Relaxed crystal structures

Ru2Ag3As5 (I4/mmm), relaxed in r2SCAN+rVV10:
{"group": "I4/mmm", "cell": {"a": 9.125, "c": 8.367}, "sites": [["Ru", "8i", 0.3374, 0, 0], ["Ag", "4e", 0, 0, 0.3187], ["Ag", "8j", 0.2543, 0.5, 0], ["As", "4d", 0, 0.5, 0.25], ["As", "16m", 0.1719, 0.1719, 0.1588]]}

Ru2Ag3As5 (Cmc21), relaxed in r2SCAN+rVV10:
{"group": "Cmc2_1", "cell": {"a": 2.988, "b": 43.379, "c": 5.428}, "sites": [["Ru", "4a", 0, 0.2856, -0.0013], ["Ru", "4a", 0, 0.857, 0.5], ["As", "4a", 0, 0.7666, 0.327], ["As", "4a", 0, 0.8047, 0.669], ["As", "4a", 0, 0.3378, 0.1707], ["As", "4a", 0, 0.375, 0.8293], ["As", "4a", 0, 0.9123, 0.3744], ["Ag", "4a", 0, 0.4315, 0.9925], ["Ag", "4a", 0, 0.4593, 0.5329], ["Ag", "4a", 0, -0.013, -0.0569]]}

Ru2Ag3As5 (Cm), relaxed in r2SCAN+rVV10:
{"group": "Cm", "cell": {"a": 170.35, "b": 2.946, "c": 5.518, "beta": 91.34}, "sites": [["Ru", "2a", 0, 0, 0], ["As", "2a", 0.5046, 0, 0.6794], ["As", "2a", 0.4952, 0, 0.326], ["Ru", "2a", 0.5177, 0, 0.5069], ["As", "2a", 0.0226, 0, 0.8364], ["As", "2a", 0.0129, 0, 0.1728], ["Ru", "2a", 0.0358, 0, 0.0203], ["As", "2a", 0.5407, 0, 0.6949], ["As", "2a", 0.531, 0, 0.3463], ["Ru", "2a", 0.5539, 0, 0.5328], ["As", "2a", 0.0587, 0, 0.8651], ["As", "2a", 0.0491, 0, 0.1999], ["Ru", "2a", 0.072, 0, 0.046], ["As", "2a", 0.5769, 0, 0.7205], ["As", "2a", 0.5672, 0, 0.3718], ["Ru", "2a", 0.5901, 0, 0.5589], ["As", "2a", 0.095, 0, 0.8914], ["As", "2a", 0.0853, 0, 0.2262], ["Ru", "2a", 0.1082, 0, 0.0721], ["As", "2a", 0.6131, 0, 0.7465], ["As", "2a", 0.6034, 0, 0.3978], ["Ru", "2a", 0.6263, 0, 0.5851], ["As", "2a", 0.1312, 0, 0.9177], ["As", "2a", 0.1215, 0, 0.2525], ["Ru", "2a", 0.1445, 0, 0.0982], ["As", "2a", 0.6493, 0, 0.7726], ["As", "2a", 0.6396, 0, 0.4239], ["Ru", "2a", 0.6626, 0, 0.6113], ["As", "2a", 0.1674, 0, 0.9439], ["As", "2a", 0.1577, 0, 0.2787], ["Ru", "2a", 0.1807, 0, 0.1244], ["As", "2a", 0.6855, 0, 0.7987], ["As", "2a", 0.6759, 0, 0.45], ["Ru", "2a", 0.6988, 0, 0.6375], ["As", "2a", 0.2036, 0, 0.9701], ["As", "2a", 0.194, 0, 0.3049], ["Ru", "2a", 0.2169, 0, 0.1505], ["As", "2a", 0.7217, 0, 0.8248], ["As", "2a", 0.7121, 0, 0.4761], ["Ru", "2a", 0.735, 0, 0.6634], ["As", "2a", 0.2398, 0, 0.9964], ["As", "2a", 0.2302, 0, 0.3313], ["Ru", "2a", 0.2531, 0, 0.1758], ["As", "2a", 0.7579, 0, 0.8488], ["As", "2a", 0.7483, 0, 0.5003], ["Ru", "2a", 0.7712, 0, 0.6923], ["As", "2a", 0.2755, 0, 1.0224], ["As", "2a", 0.2664, 0, 0.3637], ["As", "2a", 0.7892, 0, 0.1782], ["As", "2a", 0.786, 0, 0.605], ["As", "2a", 0.8045, 0, 0.1768], ["As", "2a", 0.8046, 0, 0.7353], ["As", "2a", 0.8202, 0, 0.2701], ["As", "2a", 0.8194, 0, 0.7136], ["As", "2a", 0.8355, 0, 0.2392], ["As", "2a", 0.8361, 0, 0.8027], ["Ag", "2a", 0.3496, 0, 0.3054], ["Ag", "2a", 0.3497, 0, 0.8054], ["Ag", "2a", 0.8617, 0, 0.563], ["Ag", "2a", 0.8618, 0, 1.0644], ["Ag", "2a", 0.374, 0, 0.3228], ["Ag", "2a", 0.3739, 0, 0.8222], ["Ag", "2a", 0.8861, 0, 0.5815], ["Ag", "2a", 0.8861, 0, 1.0811], ["Ag", "2a", 0.3982, 0, 0.3399], ["Ag", "2a", 0.3983, 0, 0.8402], ["Ag", "2a", 0.9104, 0, 0.5988], ["Ag", "2a", 0.9104, 0, 1.0989], ["Ag", "2a", 0.4226, 0, 0.3579], ["Ag", "2a", 0.4226, 0, 0.8574], ["Ag", "2a", 0.9347, 0, 0.1165], ["Ag", "2a", 0.9347, 0, 0.6164], ["Ag", "2a", 0.4469, 0, -0.1244], ["Ag", "2a", 0.4469, 0, 0.3749], ["Ag", "2a", 0.959, 0, 0.1335], ["Ag", "2a", 0.959, 0, 0.6348], ["Ag", "2a", 0.4712, 0, -0.1106], ["Ag", "2a", 0.4711, 0, 0.3963], ["Ag", "2a", 0.9827, 0, 0.1505], ["Ag", "2a", 0.9842, 0, 0.661]]}

Ru2Ag3As5 (C2/m), relaxed in r2SCAN+rVV10:
{"group": "I2/m", "cell": {"a": 28.836, "b": 2.938, "c": 8.327, "beta": 86.15}, "sites": [["Ru", "4i", 0.0697, 0, 0.2054], ["Ru", "4i", 0.5718, 0, 0.2019], ["As", "4i", -0.0058, 0, 0.3521], ["As", "4i", 0.5428, 0, 0.4913], ["As", "4i", 0.6017, 0, 0.9139], ["As", "4i", 0.1362, 0, 0.7682], ["As", "4i", 0.1467, 0, 0.0578], ["Ag", "4i", 0.6931, 0, 0.8699], ["Ag", "4i", 0.7143, 0, 0.1858], ["Ag", "4i", 0.7264, 0, 0.547]]}

Ru2Ag3As5 (Cmc21), relaxed in r2SCAN+rVV10:
{"group": "Cmc2_1", "cell": {"a": 2.98, "b": 172.165, "c": 5.39}, "sites": [["Ru", "4a", 0, 0.259, -0.0035], ["As", "4a", 0, 0.7542, 0.3266], ["As", "4a", 0, 0.7638, 0.6663], ["Ru", "4a", 0, 0.777, 0.4965], ["As", "4a", 0, 0.2722, 0.1664], ["As", "4a", 0, 0.2818, 0.8266], ["Ru", "4a", 0, 0.295, -0.0035], ["As", "4a", 0, 0.7902, 0.3266], ["As", "4a", 0, 0.7998, 0.6663], ["Ru", "4a", 0, 0.813, 0.4965], ["As", "4a", 0, 0.3082, 0.1664], ["As", "4a", 0, 0.3178, 0.8267], ["Ru", "4a", 0, 0.331, -0.0035], ["As", "4a", 0, 0.8262, 0.3265], ["As", "4a", 0, 0.8358, 0.6662], ["Ru", "4a", 0, 0.849, 0.4967], ["As", "4a", 0, 0.3442, 0.1667], ["As", "4a", 0, 0.3538, 0.8269], ["Ru", "4a", 0, 0.367, -0.003], ["As", "4a", 0, 0.8622, 0.3254], ["As", "4a", 0, 0.8718, 0.6659], ["Ru", "4a", 0, 0.885, 0.5], ["As", "4a", 0, 0.3801, 0.1708], ["As", "4a", 0, 0.3894, 0.8295], ["As", "4a", 0, 0.8996, 0.3972], ["Ag", "4a", 0, 0.4032, 0.9889], ["Ag", "4a", 0, 0.4122, 0.5499], ["Ag", "4a", 0, 0.9166, 0.0735], ["As", "4a", 0, 0.4291, 0.945], ["Ag", "4a", 0, 0.9267, 0.4995], ["Ag", "4a", 0, 0.4412, 0.6352], ["Ag", "4a", 0, 0.9406, 0.1616], ["Ag", "4a", 0, 0.4539, 0.9817], ["As", "4a", 0, 0.954, 0.4558], ["Ag", "4a", 0, 0.4667, 0.64], ["Ag", "4a", 0, 0.9674, 0.1402], ["As", "4a", 0, 0.48, 0.9455], ["Ag", "4a", 0, 0.9801, 0.4817], ["Ag", "4a", 0, 0.4937, 0.6297], ["Ag", "4a", 0, 0.9927, 0.1357]]}

Ru2Ag3As5 (Pm), relaxed in r2SCAN+rVV10:
{"group": "Pm", "cell": {"a": 84.612, "b": 2.949, "c": 5.528, "beta": 89.07}, "sites": [["Ru", "1a", 0, 0, 0], ["As", "1b", 0.0098, 0.5, 0.6725], ["As", "1b", 0.9916, 0.5, 0.3297], ["Ru", "1b", 0.0363, 0.5, 0.4852], ["As", "1a", 0.0461, 0, 0.81], ["As", "1a", 0.0267, 0, 0.1572], ["Ru", "1a", 0.0727, 0, 0.9769], ["As", "1b", 0.0825, 0.5, 0.646], ["As", "1b", 0.0631, 0.5, 0.3086], ["Ru", "1b", 0.1092, 0.5, 0.4677], ["As", "1a", 0.1189, 0, 0.794], ["As", "1a", 0.0995, 0, 0.141], ["Ru", "1a", 0.1456, 0, 0.9587], ["As", "1b", 0.1553, 0.5, 0.6275], ["As", "1b", 0.1359, 0.5, 0.2901], ["Ru", "1b", 0.182, 0.5, 0.4496], ["As", "1a", 0.1917, 0, 0.776], ["As", "1a", 0.1724, 0, 0.123], ["Ru", "1a", 0.2185, 0, 0.9406], ["As", "1b", 0.2282, 0.5, 0.6093], ["As", "1b", 0.2088, 0.5, 0.2719], ["Ru", "1b", 0.2549, 0.5, 0.4315], ["As", "1a", 0.2646, 0, 0.758], ["As", "1a", 0.2452, 0, 0.105], ["Ru", "1a", 0.2913, 0, 0.9225], ["As", "1b", 0.301, 0.5, 0.5911], ["As", "1b", 0.2816, 0.5, 0.2538], ["Ru", "1b", 0.3278, 0.5, 0.4135], ["As", "1a", 0.3374, 0, 0.74], ["As", "1a", 0.3181, 0, 0.087], ["Ru", "1a", 0.3642, 0, 0.9044], ["As", "1b", 0.3739, 0.5, 0.573], ["As", "1b", 0.3545, 0.5, 0.2356], ["Ru", "1b", 0.4006, 0.5, 0.3955], ["As", "1a", 0.4103, 0, 0.7221], ["As", "1a", 0.3909, 0, 0.0691], ["Ru", "1a", 0.4371, 0, 0.8864], ["As", "1b", 0.4467, 0.5, 0.5549], ["As", "1b", 0.4273, 0.5, 0.2175], ["Ru", "1b", 0.4735, 0.5, 0.3775], ["As", "1a", 0.4831, 0, 0.7045], ["As", "1a", 0.4637, 0, 0.0515], ["Ru", "1a", 0.5099, 0, 0.8678], ["As", "1b", 0.5195, 0.5, 0.535], ["As", "1b", 0.5001, 0.5, 0.1974], ["Ru", "1b", 0.5462, 0.5, 0.3647], ["As", "1a", 0.5546, 0, 0.6902], ["As", "1a", 0.5365, 0, 0.042], ["As", "1b", 0.5814, 0.5, 0.8162], ["As", "1b", 0.5766, 0.5, 0.2491], ["As", "1b", 0.6119, 0.5, 0.7585], ["As", "1b", 0.6102, 0.5, 0.3229], ["As", "1a", 0.9648, 0, 0.4697], ["As", "1a", 0.9696, 0, 0.8999], ["As", "1a", 0.9343, 0, 0.4288], ["As", "1a", 0.9359, 0, -0.0079], ["Ag", "1a", 0.6385, 0, 0.2884], ["Ag", "1a", 0.6395, 0, 0.7875], ["Ag", "1b", 0.6635, 0.5, 0.5313], ["Ag", "1b", 0.6633, 0.5, 0.0341], ["Ag", "1a", 0.6879, 0, 0.2764], ["Ag", "1a", 0.6878, 0, 0.7772], ["Ag", "1b", 0.7122, 0.5, 0.5212], ["Ag", "1b", 0.7122, 0.5, 0.0207], ["Ag", "1a", 0.7365, 0, 0.2652], ["Ag", "1a", 0.7366, 0, 0.7649], ["Ag", "1b", 0.7609, 0.5, 0.509], ["Ag", "1b", 0.7609, 0.5, 0.0092], ["Ag", "1a", 0.7853, 0, 0.2531], ["Ag", "1a", 0.7853, 0, 0.7531], ["Ag", "1b", 0.8096, 0.5, 0.4969], ["Ag", "1b", 0.8096, 0.5, -0.0028], ["Ag", "1a", 0.834, 0, 0.241], ["Ag", "1a", 0.8339, 0, 0.741], ["Ag", "1b", 0.8583, 0.5, 0.4853], ["Ag", "1b", 0.8583, 0.5, -0.0155], ["Ag", "1a", 0.8826, 0, 0.2276], ["Ag", "1a", 0.8829, 0, 0.7298], ["Ag", "1b", 0.9067, 0.5, 0.4719], ["Ag", "1b", 0.9076, 0.5, -0.0278]]}

Ru2Ag3As5 (P-1), relaxed in r2SCAN+rVV10:
{"group": "P-1", "cell": {"a": 36.144, "b": 6.199, "c": 6.24, "alpha": 90, "beta": 89.35, "gamma": 90.83}, "sites": [["Ru", "2i", 0.0361, 0.003, 0.8814], ["Ru", "2i", 0.0361, 0.5031, 0.3813], ["As", "2i", 0.0484, 0.3707, 0.0121], ["As", "2i", 0.0484, 0.1373, 0.5119], ["As", "2i", 0.0239, 0.6354, 0.7506], ["As", "2i", 0.0239, 0.8686, 0.2506], ["Ru", "2i", 0.1084, 0.009, 0.6443], ["Ru", "2i", 0.1084, 0.5092, 0.1443], ["As", "2i", 0.1205, 0.3771, 0.7753], ["As", "2i", 0.1206, 0.1431, 0.2749], ["As", "2i", 0.0962, 0.6416, 0.5133], ["As", "2i", 0.0962, 0.8748, 0.0132], ["Ru", "2i", 0.1804, 0.0147, 0.4057], ["Ru", "2i", 0.1805, 0.5153, 0.9048], ["As", "2i", 0.1926, 0.3828, 0.5349], ["As", "2i", 0.1928, 0.1484, 0.0338], ["As", "2i", 0.1686, 0.6487, 0.2728], ["As", "2i", 0.1686, 0.8792, 0.7725], ["Ru", "2i", 0.2519, 0.0226, 0.1766], ["Ru", "2i", 0.2523, 0.5216, 0.6753], ["As", "2i", 0.2624, 0.3851, 0.3035], ["As", "2i", 0.2644, 0.1589, 0.8039], ["As", "2i", 0.2418, 0.6538, 0.0365], ["As", "2i", 0.2421, 0.889, 0.5381], ["As", "2i", 0.3167, 0.6431, 0.7063], ["As", "2i", 0.3164, 0.9107, 0.2044], ["As", "2i", 0.3509, 0.4132, 0.9457], ["As", "2i", 0.3552, 0.1422, 0.436], ["Ag", "2i", 0.3371, 0.0229, 0.8237], ["Ag", "2i", 0.334, 0.5286, 0.3271], ["Ag", "2i", 0.4078, 0.8398, 0.5561], ["Ag", "2i", 0.4119, 0.2397, 0.7585], ["Ag", "2i", 0.4116, 0.6459, 0.9533], ["Ag", "2i", 0.4102, 0.0363, 0.1549], ["Ag", "2i", 0.412, 0.446, 0.3518], ["Ag", "2i", 0.4712, 0.345, 0.052], ["Ag", "2i", 0.4701, 0.7478, 0.253], ["Ag", "2i", 0.4705, 0.1472, 0.4519], ["Ag", "2i", 0.4696, 0.5484, 0.65], ["Ag", "2i", 0.4694, 0.9471, 0.8518]]}

Ru2Ag3As5 (Cmc21), relaxed in r2SCAN+rVV10:
{"group": "Cmc2_1", "cell": {"a": 2.965, "b": 168.276, "c": 5.527}, "sites": [["Ru", "4a", 0, 0.2592, 0.0023], ["As", "4a", 0, 0.7543, 0.3309], ["As", "4a", 0, 0.764, 0.6737], ["Ru", "4a", 0, 0.7775, 0.5023], ["As", "4a", 0, 0.2726, 0.1737], ["As", "4a", 0, 0.2823, 0.8309], ["Ru", "4a", 0, 0.2958, 0.0022], ["As", "4a", 0, 0.7909, 0.3308], ["As", "4a", 0, 0.8006, 0.6736], ["Ru", "4a", 0, 0.8141, 0.5023], ["As", "4a", 0, 0.3092, 0.1738], ["As", "4a", 0, 0.3189, 0.8309], ["Ru", "4a", 0, 0.3324, 0.0022], ["As", "4a", 0, 0.8275, 0.3306], ["As", "4a", 0, 0.8372, 0.6735], ["Ru", "4a", 0, 0.8507, 0.5024], ["As", "4a", 0, 0.3458, 0.1741], ["As", "4a", 0, 0.3555, 0.8312], ["Ru", "4a", 0, 0.369, 0.0023], ["As", "4a", 0, 0.8641, 0.3293], ["As", "4a", 0, 0.8738, 0.6731], ["Ru", "4a", 0, 0.8873, 0.5083], ["As", "4a", 0, 0.3824, 0.176], ["As", "4a", 0, 0.3919, 0.834], ["As", "4a", 0, 0.9014, 0.361], ["Ag", "4a", 0, 0.4068, 1.007], ["As", "4a", 0, 0.9121, 0.6487], ["As", "4a", 0, 0.4248, 0.0703], ["As", "4a", 0, 0.4256, 0.5031], ["Ag", "4a", 0, 0.9387, 0.0612], ["Ag", "4a", 0, 0.9391, 0.5619], ["Ag", "4a", 0, 0.4512, 0.3105], ["Ag", "4a", 0, 0.4511, 0.813], ["Ag", "4a", 0, 0.9634, 0.0616], ["Ag", "4a", 0, 0.9634, 0.5618], ["Ag", "4a", 0, 0.4756, 0.3115], ["Ag", "4a", 0, 0.4756, 0.8117], ["Ag", "4a", 0, 0.9878, 0.0617], ["Ag", "4a", 0, 0.9878, 0.5615], ["Ag", "4a", 0, 0.5, 0.3116]]}

Ru2Ag3As5 (Pnma), relaxed in r2SCAN+rVV10:
{"group": "Pnma", "cell": {"a": 5.585, "b": 20.004, "c": 6.458}, "sites": [["Ru", "8d", 0.0137, 0.0403, 0.1935], ["Ag", "8d", 0.0003, 0.6425, 0.2119], ["Ag", "4c", -0.0725, 0.25, 0.2901], ["As", "8d", 0.1856, 0.0439, 0.5586], ["As", "8d", 0.1994, 0.6284, 0.61], ["As", "4c", 0.2559, 0.25, 0.5915]]}

Ag3As (Imm2), relaxed in r2SCAN+rVV10:
{"group": "Imm2", "cell": {"a": 2.953, "b": 9.347, "c": 5.071}, "sites": [["As", "2a", 0, 0, 0.94], ["Ag", "2b", 0, 0.5, 0.9511], ["Ag", "4d", 0, 0.2524, 0.6141]]}

Ru2Ag3As5 (P21/c), relaxed in r2SCAN+rVV10:
{"group": "P2_1/c", "cell": {"a": 36.642, "b": 6.185, "c": 6.17, "beta": 89.36}, "sites": [["Ru", "4e", 0.0358, 0, 0.3811], ["Ru", "4e", 0.1072, 0.0001, 0.1431], ["Ru", "4e", 0.1786, 0.5004, 0.4059], ["Ru", "4e", 0.2498, 0.0042, 0.67], ["Ag", "4e", 0.358, 0.1989, 0.5145], ["Ag", "4e", 0.4021, 0.5192, 0.7367], ["Ag", "4e", 0.403, 0.5191, 0.2748], ["Ag", "4e", 0.4495, 0.2385, 0.5023], ["Ag", "4e", 0.4527, 0.7366, 0.0025], ["Ag", "4e", 0.4999, 0.0001, 0.2399], ["As", "4e", 0.0235, 0.6335, 0.2515], ["As", "4e", 0.048, 0.1336, 0.0107], ["As", "4e", 0.095, 0.6337, 0.0134], ["As", "4e", 0.1195, 0.1334, 0.7726], ["As", "4e", 0.1665, 0.6326, 0.7763], ["As", "4e", 0.1911, 0.1344, 0.5356], ["As", "4e", 0.2377, 0.6414, 0.5305], ["As", "4e", 0.2641, 0.1194, 0.292], ["As", "4e", 0.3137, 0.5649, 0.2562], ["As", "4e", 0.3249, 0.5454, 0.6734]]}
